Relaxed point defects in LiSb3O8 (Immm)

Each is one defect in a periodic cell, named by the atoms that it adds and removes. Nearby atoms may have rearranged, and its site needn't be the most stable one. Unless it was free, the lattice is the bulk crystal's, which may come from another functional.

One O vacancy (Li8O63Sb24, charge +2), loosely relaxed in r2SCAN:
95
Lattice="6.7036 -6.4661 -6.181 -6.7036 -6.4661 -6.181 6.7036 6.4661 -6.181" pbc="T T T"
O 6.784 -5.21 -16.974
O 4.634 -6.468 -15.469
O 5.385 -3.247 -15.463
Li 10.037 -3.219 -15.423
O 6.712 -5.198 -13.973
Sb 6.7 -3.233 -13.99
O 3.381 -8.45 -13.872
O 3.379 -4.487 -13.872
O 10.053 -1.962 -13.854
Sb 3.398 -6.468 -13.837
O 3.185 -1.881 -13.793
O 1.275 -9.677 -12.364
Sb 3.335 -9.673 -12.365
Li 0.021 -6.469 -12.364
O 2.092 -6.47 -12.364
O 4.7 -6.467 -12.363
O 1.274 -3.258 -12.364
Sb 3.334 -3.265 -12.364
O 5.407 -3.193 -12.364
O 7.948 -3.222 -12.364
Sb 10.055 -3.23 -12.364
O 8.74 -0.004 -12.365
O 11.355 -0.002 -12.362
O 3.38 -8.451 -10.856
Sb 3.397 -6.468 -10.89
O 3.378 -4.486 -10.855
O 10.051 -1.962 -10.874
O 3.18 -1.88 -10.939
Sb 10.054 -0.003 -10.897
O 0.026 -7.739 -10.779
O 0.027 -5.199 -10.779
O 6.714 -5.198 -10.754
O 0.077 -1.262 -10.793
O 6.643 -1.259 -10.754
O 6.643 1.254 -10.755
Sb 0.005 -9.699 -10.745
Sb 0.005 -3.239 -10.745
Sb 6.702 -3.233 -10.738
Sb 3.521 -0.002 -10.72
O -2.022 -6.468 -9.362
O 1.311 -9.676 -9.268
Sb 0.077 -6.468 -9.3
O 2.121 -6.47 -9.282
O 4.635 -6.468 -9.259
O 1.311 -3.259 -9.268
O -1.32 -3.228 -9.282
O 5.385 -3.247 -9.266
O 8.015 -3.21 -9.277
Li 10.036 -3.219 -9.305
Sb 0.012 -0.003 -9.281
O 2.127 -0.004 -9.256
O 8.825 -0.004 -9.264
O 8.015 3.207 -9.276
Li 3.333 -3.253 -9.242
O 4.681 -0.003 -9.186
Sb 6.78 -0.002 -9.246
O -0.063 -7.725 -7.792
Sb -3.181 -6.467 -7.826
O -0.061 -5.213 -7.792
O 6.783 -5.211 -7.753
Sb -0.004 -3.24 -7.809
Sb 6.708 -3.234 -7.801
O 0.006 -1.274 -7.792
O 6.728 -1.273 -7.767
O 6.73 1.267 -7.767
Sb 6.709 3.227 -7.801
O 3.348 -4.511 -7.672
O 3.345 -1.964 -7.67
O 3.344 1.958 -7.67
Sb 3.352 -6.469 -7.649
O -3.521 -4.589 -7.611
Sb 3.337 -0.004 -7.614
O -2.133 -6.468 -6.182
Li 0.074 -6.469 -6.182
Li 6.503 -6.467 -6.182
O -1.296 -3.279 -6.181
O 5.445 -3.251 -6.182
O 1.244 -3.249 -6.183
Sb 3.35 -3.243 -6.182
Li 0.005 -0.003 -6.182
O 2.007 -0.005 -6.184
O 4.667 -0.002 -6.181
O 5.445 3.243 -6.182
O -3.524 -4.59 -4.756
Sb 3.334 -0.004 -4.752
O 3.346 -4.511 -4.693
O 3.344 -1.964 -4.695
O 3.341 1.957 -4.696
Sb -0.002 -3.239 -4.556
O 0.008 -1.274 -4.573
Li 3.332 -3.251 -3.123
O -1.319 -3.227 -3.085
Sb 0.012 -0.003 -3.083
O 2.127 -0.004 -3.109
O 0.079 -1.261 -1.571

One O vacancy (Li8O63Sb24, charge +1, atomic moments summing to 0.7 μB), loosely relaxed in r2SCAN:
95
Lattice="6.7036 -6.4661 -6.181 -6.7036 -6.4661 -6.181 6.7036 6.4661 -6.181" pbc="T T T"
O 6.774 -5.208 -16.975
O 4.63 -6.468 -15.474
O 5.392 -3.252 -15.462
Li 10.043 -3.21 -15.425
O 6.701 -5.199 -13.97
Sb 6.704 -3.237 -13.986
O 3.375 -8.433 -13.872
O 3.372 -4.504 -13.873
O 10.054 -1.963 -13.851
Sb 3.382 -6.468 -13.842
O 3.256 -1.948 -13.809
O 1.27 -9.664 -12.365
Sb 3.348 -9.662 -12.363
Li 0.011 -6.469 -12.364
O 2.077 -6.47 -12.364
O 4.685 -6.468 -12.363
O 1.271 -3.272 -12.365
Sb 3.348 -3.275 -12.364
O 5.427 -3.224 -12.363
O 7.962 -3.233 -12.364
Li 6.785 -0.003 -12.364
O 8.74 -0.005 -12.365
O 3.374 -8.432 -10.854
Sb 3.383 -6.468 -10.885
O 3.371 -4.505 -10.854
O 10.052 -1.963 -10.876
O 3.254 -1.949 -10.919
Sb 10.045 -0.003 -10.894
O 0.001 -7.736 -10.768
O 0.004 -5.202 -10.768
O 6.704 -5.199 -10.757
O 0.069 -1.263 -10.794
O 6.679 -1.271 -10.762
Sb 3.413 -0.002 -10.843
O 6.681 1.264 -10.762
Sb 0.006 -9.698 -10.746
Sb 0.007 -3.24 -10.747
Sb 6.706 -3.238 -10.741
O 1.314 -9.685 -9.27
O -2.078 -6.467 -9.28
Sb 0.027 -6.469 -9.28
O 2.098 -6.47 -9.275
O 4.632 -6.468 -9.253
O 5.392 -3.252 -9.267
O -1.311 -3.222 -9.282
O 1.314 -3.249 -9.271
O 8.019 -3.22 -9.275
Li 10.044 -3.211 -9.302
Sb 0.016 -0.003 -9.279
O 4.623 -0.002 -9.268
Sb 6.728 -0.004 -9.266
O 8.8 -0.004 -9.271
O 8.018 3.216 -9.275
Li 3.339 -3.261 -9.244
O 2.096 -0.003 -9.242
O -0.026 -7.736 -7.784
O -0.024 -5.202 -7.784
O 6.775 -5.209 -7.752
Sb 0.001 -3.236 -7.805
Sb 6.71 -3.233 -7.804
O -0.005 -1.274 -7.79
O 6.704 -1.27 -7.778
O 6.705 1.264 -7.779
Sb 6.71 3.226 -7.802
Sb -3.284 -6.468 -7.704
Sb 3.344 -6.469 -7.652
O 3.348 -4.509 -7.671
O 3.356 -1.967 -7.674
O 3.354 1.962 -7.675
O -3.449 -4.522 -7.627
Sb 3.341 -0.003 -7.634
O -2.024 -6.467 -6.181
O 4.646 -6.468 -6.181
Li 6.51 -6.468 -6.183
O 5.446 -3.251 -6.184
O -1.277 -3.25 -6.183
O 1.258 -3.237 -6.183
Sb 3.355 -3.234 -6.183
Li 0.004 -0.003 -6.182
O 2.023 -0.004 -6.183
O 4.664 -0.001 -6.182
Sb 3.355 3.228 -6.182
O 5.445 3.243 -6.183
O -3.451 -4.521 -4.737
O 3.346 -4.509 -4.695
O 3.356 -1.967 -4.691
Sb 3.341 -0.003 -4.731
O 3.353 1.961 -4.69
Sb 0.002 -3.236 -4.561
O -0.002 -1.273 -4.576
Li 3.339 -3.26 -3.121
O -1.311 -3.221 -3.086
Sb 0.018 -0.003 -3.086
O 2.099 -0.003 -3.12
O 0.069 -1.264 -1.571

One Sb vacancy (Li8O64Sb23, charge -5), loosely relaxed in r2SCAN:
95
Lattice="6.7036 -6.4661 -6.181 -6.7036 -6.4661 -6.181 6.7036 6.4661 -6.181" pbc="T T T"
O 6.584 -5.194 -16.926
O 8.027 -3.318 -15.46
O 4.621 -6.466 -15.441
Sb 6.718 -3.238 -13.988
O 6.612 -5.185 -13.947
O 3.348 -1.963 -13.881
O 3.353 -8.439 -13.831
Sb 3.353 -6.466 -13.831
O 3.352 -4.494 -13.832
O 10.057 -1.959 -13.844
O 1.216 -9.694 -12.385
Li 0.005 -6.466 -12.363
O 2.04 -6.466 -12.372
O 4.666 -6.466 -12.372
Li 6.7 -6.467 -12.363
O 1.217 -3.238 -12.385
O 5.489 -3.237 -12.386
O 7.987 -3.244 -12.354
O 11.348 0.001 -12.35
Sb 3.353 -3.172 -12.345
O 8.765 -0.001 -12.349
O 3.352 -1.961 -10.974
O 3.353 -8.391 -10.866
Sb 3.353 -6.466 -10.887
O 3.353 -4.541 -10.866
O 10.058 -1.964 -10.857
Sb 10.057 0 -10.861
Sb 0.023 -9.716 -10.752
O 0.062 -7.748 -10.766
O 0.063 -5.184 -10.766
O 6.645 -5.184 -10.766
Sb 0.024 -3.216 -10.752
Sb 6.681 -3.216 -10.752
O -0.119 -1.273 -10.745
O 6.819 -1.272 -10.748
O 6.82 1.271 -10.747
Li 3.352 -3.06 -9.369
Li 3.352 3.062 -9.369
O -1.294 -9.63 -9.28
O -2.059 -6.466 -9.31
Sb -0.064 -6.467 -9.266
O 2.08 -6.467 -9.263
O 4.626 -6.466 -9.261
O -1.293 -3.303 -9.28
O 7.999 -3.298 -9.281
O 5.381 -3.151 -9.278
O 1.323 -3.148 -9.278
Sb 0.116 0 -9.262
Sb 6.588 -0.001 -9.262
O 8.787 -0.001 -9.261
O 5.381 3.15 -9.278
Li -3.352 -9.642 -9.242
Li -3.351 -3.291 -9.242
O 2.018 0 -9.126
O 4.685 -0.001 -9.128
O 0.171 -7.762 -7.815
O 0.17 -5.171 -7.815
O 6.542 -5.171 -7.814
Sb 0.014 -3.229 -7.806
Sb 6.692 -3.228 -7.807
O -0.093 -1.282 -7.767
O 6.796 -1.282 -7.767
O 6.796 1.281 -7.767
Sb 6.691 3.228 -7.806
Sb 3.352 -6.467 -7.663
O -3.358 -4.505 -7.699
O 3.351 -4.508 -7.663
Sb 3.353 0 -7.718
O 3.353 -1.985 -7.646
O 3.352 1.984 -7.646
Sb -3.356 -6.467 -7.212
O -4.959 -6.469 -6.355
O -1.746 -6.467 -6.368
Li 0.059 -6.467 -6.182
Li 6.644 -6.467 -6.181
Sb -3.352 -3.295 -6.164
O -1.216 -3.23 -6.205
O 1.284 -3.221 -6.173
Sb 3.353 -3.232 -6.174
O 5.422 -3.222 -6.173
O 2.057 -0.001 -6.17
O 4.648 0.001 -6.17
Sb 3.353 3.231 -6.174
O 5.421 3.221 -6.173
O -3.35 -4.504 -4.79
O 3.353 -4.503 -4.676
O 3.353 -1.98 -4.686
Sb 3.353 -0.001 -4.676
O 3.351 1.979 -4.687
Sb -0.023 -3.251 -4.572
O -0.06 -1.283 -4.585
O 1.294 -3.167 -3.099
Sb 0.064 0 -3.085
O 2.063 -0.001 -3.125
O -0.164 -1.296 -1.633

One Sb vacancy (Li8O64Sb23, charge -4, atomic moments summing to 0.8 μB), loosely relaxed in r2SCAN:
95
Lattice="6.7036 -6.4661 -6.181 -6.7036 -6.4661 -6.181 6.7036 6.4661 -6.181" pbc="T T T"
O 6.609 -5.195 -16.931
O 8.024 -3.293 -15.46
O 4.621 -6.466 -15.441
Sb 6.714 -3.242 -13.988
O 6.615 -5.185 -13.945
O 3.355 -1.957 -13.885
O 3.353 -8.442 -13.835
Sb 3.353 -6.466 -13.833
O 3.352 -4.491 -13.834
O 10.057 -1.958 -13.846
O 1.226 -9.696 -12.38
O 2.041 -6.468 -12.369
O 4.664 -6.466 -12.368
O 1.225 -3.236 -12.381
O 5.48 -3.237 -12.38
O 7.982 -3.239 -12.358
Li 6.748 0.001 -12.357
Li 13.36 0 -12.356
Sb 3.352 -3.189 -12.346
O 8.758 -0.002 -12.348
O 11.352 0.001 -12.347
O 3.351 -1.929 -11.003
O 3.354 -8.399 -10.862
Sb 3.353 -6.468 -10.886
O 3.352 -4.537 -10.861
O 10.057 -1.966 -10.861
Sb 10.055 0 -10.862
Sb 0.015 -9.715 -10.75
O 0.042 -7.746 -10.764
O 0.044 -5.187 -10.764
O 6.664 -5.187 -10.763
Sb 0.015 -3.217 -10.751
Sb 6.69 -3.217 -10.751
O -0.097 -1.271 -10.75
O 6.798 -1.27 -10.752
O 6.8 1.27 -10.751
Li 3.352 -3.044 -9.364
Li 3.353 3.041 -9.365
Li -3.351 -9.654 -9.256
O -1.3 -9.645 -9.279
O -2.073 -6.465 -9.283
Sb -0.048 -6.466 -9.268
O 2.077 -6.468 -9.258
O 4.628 -6.467 -9.257
Li -3.351 -3.279 -9.257
O -1.3 -3.29 -9.279
O 8.005 -3.287 -9.279
O 1.32 -3.171 -9.279
O 5.385 -3.173 -9.28
Sb 0.116 0 -9.258
Sb 6.587 0 -9.259
O 8.787 -0.001 -9.26
O 5.385 3.171 -9.28
O 2.02 -0.001 -9.128
O 4.683 0 -9.131
O 0.109 -7.754 -7.799
O 0.114 -5.178 -7.8
O 6.596 -5.179 -7.798
Sb 0.01 -3.225 -7.807
Sb 6.695 -3.225 -7.807
O -0.09 -1.282 -7.764
O 6.793 -1.282 -7.765
O 6.794 1.281 -7.765
Sb 6.694 3.224 -7.807
Sb 3.352 -6.467 -7.654
O -3.354 -4.509 -7.705
O 3.352 -4.509 -7.664
Sb 3.353 -0.001 -7.721
O 3.354 -1.985 -7.646
O 3.353 1.984 -7.647
Sb -3.353 -6.466 -7.361
O -4.885 -6.47 -6.303
O -1.818 -6.463 -6.314
Sb -3.351 -3.278 -6.167
O -1.224 -3.232 -6.2
O 1.279 -3.226 -6.177
Sb 3.353 -3.232 -6.176
O 5.426 -3.227 -6.176
Li 0 0 -6.181
O 2.056 -0.001 -6.17
O 4.65 0.001 -6.169
Li 6.705 0 -6.182
Sb 3.352 3.231 -6.177
O 5.426 3.226 -6.176
O -3.351 -4.541 -4.824
O 3.351 -4.501 -4.679
O 3.353 -1.976 -4.684
Sb 3.353 0 -4.687
O 3.351 1.975 -4.685
Sb -0.012 -3.249 -4.57
O -0.041 -1.28 -4.582
O 1.301 -3.177 -3.097
Sb 0.049 -0.001 -3.087
O 2.075 -0.001 -3.101
O -0.11 -1.288 -1.618

One interstitial O atom (Li8O65Sb24, charge -2), loosely relaxed in r2SCAN:
97
Lattice="6.7036 -6.4661 -6.181 -6.7036 -6.4661 -6.181 6.7036 6.4661 -6.181" pbc="T T T"
O 6.69 -5.209 -16.922
O 8 -3.251 -15.459
O 5.38 -3.249 -15.453
O 4.603 -6.483 -15.416
Li 10.026 -3.224 -15.436
O 6.693 -5.214 -13.954
Sb 6.69 -3.252 -13.986
O 3.343 -1.987 -13.853
O 3.326 -8.441 -13.848
Sb 3.329 -6.485 -13.808
O 3.325 -4.52 -13.848
O 10.041 -1.935 -13.848
O 1.288 -9.699 -12.357
O 4.653 -6.482 -12.361
Sb 3.338 -3.248 -12.355
O 5.434 -3.235 -12.36
O 7.959 -3.24 -12.36
Sb 10.042 -3.228 -12.37
O 2.029 -0.032 -12.372
O 4.643 -0.03 -12.363
O 2.033 -6.473 -12.325
O 1.252 -3.237 -12.349
O 8.738 -0.199 -12.296
O 11.351 -0.127 -12.297
Li 13.368 0.004 -12.338
O 3.356 -8.453 -10.868
Sb 3.362 -6.493 -10.862
O 3.388 -4.524 -10.873
O 3.361 -1.977 -10.87
Sb 10.056 -0.065 -10.857
Sb 3.336 -0.017 -10.904
Sb -0.016 -9.706 -10.756
O 0.018 -7.738 -10.759
O -0.066 -5.201 -10.774
O 10.07 -2.036 -10.807
O -0.025 -1.264 -10.785
O 6.706 -1.236 -10.777
O 6.723 1.319 -10.752
O 6.693 -5.162 -10.734
Sb -0.055 -3.231 -10.713
Sb 6.721 -3.203 -10.734
O 1.342 -3.234 -9.391
O -2.143 -6.562 -9.312
Sb -0.043 -6.48 -9.283
O 2.063 -6.434 -9.259
Li -3.313 -3.286 -9.259
Li 3.391 -3.27 -9.273
O 5.4 -3.158 -9.297
Sb -0.014 -0.038 -9.262
O 2.081 0 -9.291
O 4.608 0.004 -9.281
Sb 6.697 0.025 -9.277
O 4.579 -6.493 -9.247
Sb 6.658 -6.425 -9.224
O -1.253 -3.186 -9.186
O 8.002 -3.206 -9.242
O 8.78 -0.024 -9.246
O 5.35 3.197 -9.21
O -0.002 -7.765 -7.79
O -0.386 -5.259 -7.85
Sb 6.658 -3.213 -7.776
O 0.059 -1.308 -7.806
O 6.7 -1.242 -7.786
O 6.73 1.285 -7.776
Sb 6.7 3.255 -7.774
Sb -3.362 -6.488 -7.67
O 6.777 -5.175 -7.746
O -3.389 -4.533 -7.686
Sb 0.204 -3.332 -7.744
O 3.303 -1.984 -7.709
Sb 3.325 -0.023 -7.664
O 3.318 1.952 -7.677
Sb 3.315 -6.37 -7.602
O 4.066 -4.552 -7.628
O 1.792 -4.435 -7.215
Sb 3.171 -3.342 -6.267
Li 0.019 -6.406 -6.204
Sb -3.336 -3.258 -6.193
O -1.28 -3.274 -6.174
Li -0.011 -0.061 -6.164
O 2.012 0.008 -6.194
O 4.645 -0.012 -6.215
Li 6.681 0.003 -6.181
O 5.422 3.221 -6.177
O 5.475 -3.153 -6.149
O 1.153 -2.669 -5.935
O 3.414 -2.025 -4.757
O 3.301 -4.563 -4.705
O -3.366 -4.523 -4.693
Sb 3.326 -0.069 -4.74
O 3.352 1.916 -4.711
Sb -0.078 -3.159 -4.519
O -0.232 -1.2 -4.483
O 1.275 -3.158 -3.07
Li 3.334 -3.247 -3.138
O 2.052 -0.044 -3.104
O -0.034 -1.251 -1.561

One interstitial O atom (Li8O65Sb24, charge -1, atomic moments summing to 0.9 μB), loosely relaxed in r2SCAN:
97
Lattice="6.7036 -6.4661 -6.181 -6.7036 -6.4661 -6.181 6.7036 6.4661 -6.181" pbc="T T T"
O 6.682 -5.2 -16.929
O 7.996 -3.241 -15.452
O 4.6 -6.482 -15.423
O 5.372 -3.242 -15.446
Li 10.014 -3.24 -15.441
O 6.691 -5.208 -13.954
Sb 6.685 -3.247 -13.981
O 3.3 -8.437 -13.852
O 3.328 -1.982 -13.85
Sb 3.321 -6.48 -13.815
O 3.321 -4.514 -13.85
O 10.039 -1.973 -13.849
O 1.262 -9.701 -12.353
O 4.65 -6.485 -12.37
Sb 3.335 -3.247 -12.354
O 5.431 -3.23 -12.359
O 7.956 -3.239 -12.356
Sb 10.038 -3.246 -12.36
O 2.022 -0.021 -12.357
O 4.643 -0.021 -12.362
O 2.027 -6.461 -12.329
O 1.245 -3.237 -12.344
O 8.743 -0.17 -12.317
O 11.353 -0.088 -12.322
Li 13.38 0.005 -12.343
O 3.339 -8.449 -10.872
Sb 3.36 -6.489 -10.874
O 3.388 -4.521 -10.867
O 3.361 -1.973 -10.871
Sb 10.056 -0.058 -10.865
Sb 3.338 -0.011 -10.894
O -0.003 -7.734 -10.752
O -0.058 -5.197 -10.754
O 10.075 -2.024 -10.824
O -0.044 -1.259 -10.778
O 6.711 -1.244 -10.768
O 6.687 1.304 -10.754
Sb -0.023 -9.7 -10.743
O 6.678 -5.169 -10.739
Sb -0.059 -3.225 -10.722
Sb 6.71 -3.21 -10.734
O 1.334 -3.213 -9.381
O -2.124 -6.518 -9.28
Sb -0.032 -6.471 -9.267
O 4.591 -6.544 -9.266
O 2.069 -6.444 -9.255
Li -3.316 -3.271 -9.253
Li 3.389 -3.234 -9.299
O 8.011 -3.225 -9.256
O 5.405 -3.146 -9.283
Sb -0.016 -0.02 -9.265
O 2.077 -0.006 -9.283
O 4.602 -0.005 -9.268
Sb 6.69 0.02 -9.271
O 8.778 -0.007 -9.261
Sb 6.669 -6.44 -9.24
O -1.263 -3.2 -9.189
O 5.332 3.212 -9.202
O -0.008 -7.751 -7.779
O -0.238 -5.225 -7.786
O 6.704 -5.175 -7.759
Sb 0.176 -3.279 -7.768
Sb 6.689 -3.207 -7.786
O 0.062 -1.287 -7.794
O 6.715 -1.244 -7.774
O 6.715 1.281 -7.773
Sb 6.699 3.249 -7.776
Sb -3.374 -6.484 -7.654
O 3.989 -4.565 -7.74
O -3.399 -4.527 -7.679
O 3.308 -1.989 -7.691
Sb 3.321 -0.023 -7.652
O 3.306 1.942 -7.666
Sb 3.334 -6.454 -7.627
O 2.001 -4.423 -7.298
Li -0.015 -6.461 -6.178
Sb -3.345 -3.251 -6.192
O -1.299 -3.251 -6.183
Sb 3.273 -3.295 -6.22
O 5.444 -3.182 -6.162
Li -0.014 -0.041 -6.167
O 2.017 -0.017 -6.172
O 4.644 -0.018 -6.2
Li 6.684 0.008 -6.173
O 5.417 3.219 -6.177
O 1.146 -2.856 -5.981
O 3.332 -4.552 -4.712
O -3.363 -4.517 -4.69
O 3.392 -2.005 -4.715
Sb 3.337 -0.047 -4.717
O 3.355 1.926 -4.694
Sb -0.113 -3.182 -4.521
O -0.161 -1.22 -4.517
O 1.258 -3.186 -3.087
Li 3.321 -3.248 -3.114
O 2.058 -0.029 -3.094
O -0.022 -1.254 -1.568

One interstitial Sb atom (Li8O64Sb25, charge +5), loosely relaxed in r2SCAN:
97
Lattice="6.7036 -6.4661 -6.181 -6.7036 -6.4661 -6.181 6.7036 6.4661 -6.181" pbc="T T T"
O 6.643 -5.168 -16.93
Sb 6.69 -6.439 -15.454
O 4.602 -6.49 -15.437
O 6.607 -5.214 -13.951
Sb 6.643 -3.312 -13.983
O 3.313 -8.407 -13.862
O 3.363 -4.468 -13.866
Sb 3.33 -6.438 -13.812
O 3.343 -1.907 -13.842
O 9.82 -1.884 -13.736
O 1.235 -9.712 -12.364
Sb 3.301 -9.665 -12.364
O 4.643 -6.462 -12.362
O 2.002 -6.411 -12.366
Li 6.692 -6.411 -12.363
O 7.92 -3.311 -12.366
O 1.259 -3.202 -12.364
Sb 3.316 -3.212 -12.363
O 5.418 -3.129 -12.363
Li 8.446 -1.596 -12.39
O 9.811 -1.885 -10.997
O 3.309 -8.407 -10.866
Sb 3.326 -6.438 -10.917
O 3.357 -4.468 -10.861
O 3.34 -1.907 -10.885
O 6.772 -1.181 -10.877
O 0.021 -7.72 -10.806
O 6.615 -5.212 -10.777
O -0.031 -5.142 -10.788
O 0.041 -1.23 -10.759
Sb 3.256 0.033 -10.836
Sb 10.103 0.066 -10.827
O 6.62 1.304 -10.77
Sb -0.024 -9.682 -10.744
Sb 6.65 -3.308 -10.746
Sb 0.033 -3.184 -10.728
Sb -0.01 -6.448 -9.39
Li 3.311 -9.655 -9.282
O -1.333 -9.558 -9.255
O -2.068 -6.473 -9.259
O 4.604 -6.487 -9.294
O 2.048 -6.416 -9.263
Sb 6.691 -6.438 -9.275
O -1.309 -3.167 -9.271
Li 3.342 -3.188 -9.277
O 7.968 -3.181 -9.308
Li 10.015 -3.189 -9.264
O 5.373 -3.093 -9.295
O 4.635 -0.006 -9.288
O 8.75 0.049 -9.282
O 1.263 -9.65 -9.234
O 1.298 -3.262 -9.221
Sb 6.692 0.019 -9.154
O 2.068 0.06 -9.234
O -0.085 -5.163 -7.775
O 6.641 -5.168 -7.798
Sb 6.678 -3.216 -7.802
Sb -0.027 -3.081 -7.794
O 6.67 1.325 -7.757
Sb 6.733 3.283 -7.817
O 0.071 -7.648 -7.666
Sb -3.446 -6.433 -7.711
Sb 3.407 -6.398 -7.721
O -3.313 -4.494 -7.669
O 3.357 -4.47 -7.676
O 3.306 -1.938 -7.676
O 6.72 -1.254 -7.738
O 0.021 -1.179 -7.743
O 3.424 1.991 -7.719
Sb 3.362 0.015 -7.639
O 4.6 -6.466 -6.181
O -4.655 -6.406 -6.184
O -2.019 -6.447 -6.182
Li 6.703 -6.427 -6.183
Sb -0.103 -6.288 -6.181
O 1.909 -6.256 -6.183
O 1.23 -3.277 -6.183
O -1.274 -3.25 -6.182
Sb 3.352 -3.188 -6.182
O 5.423 -3.198 -6.182
O 4.682 0.02 -6.182
Li 6.702 0.047 -6.182
O 2.052 0.105 -6.184
Sb 3.484 3.152 -6.182
O 5.472 3.322 -6.181
O -3.315 -4.494 -4.696
O 3.354 -4.472 -4.689
O 3.305 -1.938 -4.688
Sb 3.361 0.014 -4.726
Sb -0.025 -3.081 -4.571
O 0.024 -1.178 -4.624
O 3.421 1.991 -4.646
O 1.297 -3.261 -3.141
O -1.31 -3.165 -3.096
Li 3.34 -3.189 -3.088
O 2.068 0.06 -3.131
O 0.036 -1.229 -1.607

One interstitial Sb atom (Li8O64Sb25, charge +3), loosely relaxed in r2SCAN:
97
Lattice="6.7036 -6.4661 -6.181 -6.7036 -6.4661 -6.181 6.7036 6.4661 -6.181" pbc="T T T"
O 6.639 -5.17 -16.936
Sb 6.689 -6.438 -15.454
O 4.62 -6.489 -15.432
O 6.614 -5.205 -13.952
Sb 6.652 -3.297 -13.985
O 3.312 -8.402 -13.863
O 3.365 -4.472 -13.868
Sb 3.33 -6.437 -13.814
O 3.332 -1.908 -13.842
O 9.822 -1.885 -13.734
O 1.246 -9.726 -12.365
Sb 3.307 -9.664 -12.364
O 4.646 -6.463 -12.363
O 2.008 -6.408 -12.365
Li 6.694 -6.408 -12.363
O 7.941 -3.316 -12.364
O 1.27 -3.195 -12.364
Sb 3.324 -3.213 -12.364
O 5.408 -3.14 -12.364
Li 8.444 -1.59 -12.366
O 9.821 -1.884 -10.994
O 3.31 -8.402 -10.865
Sb 3.329 -6.437 -10.913
O 3.365 -4.472 -10.86
O 3.334 -1.908 -10.885
O 6.776 -1.202 -10.87
Sb -0.025 -9.686 -10.755
O 0.016 -7.734 -10.837
O 6.615 -5.205 -10.776
O -0.039 -5.13 -10.815
O 0.043 -1.229 -10.764
Sb 3.247 0.033 -10.839
Sb 10.116 0.068 -10.832
O 6.622 1.319 -10.753
Sb 6.654 -3.297 -10.742
Sb 0.029 -3.181 -10.738
Sb -0.009 -6.449 -9.416
O 1.266 -9.662 -9.253
Li 3.31 -9.654 -9.282
O -1.328 -9.568 -9.265
O -2.078 -6.477 -9.26
O 4.621 -6.488 -9.296
O 2.055 -6.415 -9.274
Sb 6.689 -6.438 -9.274
O -1.312 -3.151 -9.284
Li 3.339 -3.189 -9.278
O 7.97 -3.195 -9.293
Li 10.016 -3.187 -9.265
O 5.375 -3.102 -9.284
O 4.626 -0.009 -9.286
O 8.76 0.051 -9.273
O 1.297 -3.251 -9.236
O 2.049 0.06 -9.236
Sb 6.694 0.017 -9.131
O 6.639 -5.169 -7.792
O -0.084 -5.148 -7.794
Sb 6.678 -3.22 -7.794
Sb -0.028 -3.091 -7.801
Sb 6.732 3.286 -7.809
O 0.072 -7.668 -7.677
Sb -3.456 -6.433 -7.707
Sb 3.413 -6.398 -7.714
O -3.319 -4.493 -7.671
O 3.363 -4.467 -7.678
O 3.303 -1.934 -7.679
O 6.719 -1.268 -7.71
O 0.024 -1.185 -7.742
O 6.666 1.337 -7.732
O 3.421 1.98 -7.725
Sb 3.36 0.013 -7.645
O 4.622 -6.463 -6.182
O -4.673 -6.402 -6.183
O -2.046 -6.446 -6.183
Li 6.697 -6.428 -6.183
Sb -0.108 -6.282 -6.183
O 1.938 -6.259 -6.184
O 1.238 -3.266 -6.183
O -1.286 -3.238 -6.183
Sb 3.346 -3.19 -6.183
O 5.413 -3.209 -6.183
O 4.674 0.019 -6.182
Li 6.7 0.045 -6.183
O 2.052 0.102 -6.183
Sb 3.47 3.145 -6.182
O 5.46 3.332 -6.183
O -3.32 -4.493 -4.695
O 3.362 -4.467 -4.687
O 3.304 -1.934 -4.687
Sb 3.359 0.013 -4.72
Sb -0.027 -3.091 -4.564
O 0.022 -1.185 -4.623
O 3.421 1.98 -4.64
O -1.312 -3.154 -3.083
O 1.298 -3.249 -3.128
Li 3.34 -3.189 -3.088
O 2.05 0.06 -3.13
O 0.04 -1.228 -1.601
